Relaxed point defects in WHf2Ti6N9 (R3m)

Each is one defect in a periodic cell, named by the atoms that it adds and removes. Nearby atoms may have rearranged, and its site needn't be the most stable one. Unless it was free, the lattice is the bulk crystal's, which may come from another functional.

One N vacancy (Hf6N26Ti18W3), relaxed in r2SCAN:
53
Lattice="4.5809 7.9344 0 4.5809 -7.9344 0 0 5.2896 -7.4878" pbc="T T T"
N 3.067 5.294 -7.486
N 6.095 5.294 -7.486
N 1.537 7.943 -7.486
N 4.581 7.934 -7.469
N 7.625 7.943 -7.486
N 3.051 10.566 -7.486
N 6.111 10.566 -7.486
W 4.581 -1.031 -6.367
W 1.398 4.483 -6.367
W 7.764 4.483 -6.367
Ti 3.102 1.791 -6.272
Ti 6.06 1.791 -6.272
Ti 4.581 4.353 -6.272
Ti 3.062 7.057 -6.279
Ti 6.1 7.057 -6.279
Ti 4.581 9.689 -6.279
N 4.581 0.869 -5.068
N 3.043 3.533 -5.068
N 6.119 3.533 -5.068
N 1.53 6.173 -5.035
N 4.581 6.199 -5.044
N 7.632 6.173 -5.035
N 3.078 8.802 -5.044
N 6.084 8.802 -5.044
N 4.581 11.457 -5.035
Ti 4.581 -2.645 -3.796
Hf 3.05 0.016 -3.73
Hf 6.111 0.016 -3.73
Hf 1.539 2.634 -3.73
Ti 4.581 2.645 -3.71
Hf 7.623 2.634 -3.73
Hf 3.069 5.285 -3.73
Hf 6.093 5.285 -3.73
Ti 4.581 7.934 -3.721
N 4.581 -6.178 -2.446
N 3.083 -3.509 -2.45
N 6.079 -3.509 -2.45
N 1.521 -0.878 -2.446
N 4.581 -0.915 -2.45
N 7.64 -0.878 -2.446
N 3.06 1.767 -2.424
N 6.101 1.767 -2.424
N 4.581 4.401 -2.424
Ti 4.581 -4.388 -1.18
Ti 3.071 -1.773 -1.18
Ti 6.091 -1.773 -1.18
Ti 1.489 0.86 -1.181
Ti 4.581 0.923 -1.216
Ti 7.673 0.86 -1.181
Ti 3.089 3.506 -1.216
Ti 6.072 3.506 -1.216
Ti 4.581 6.215 -1.181
N 4.581 -2.645 -0.008
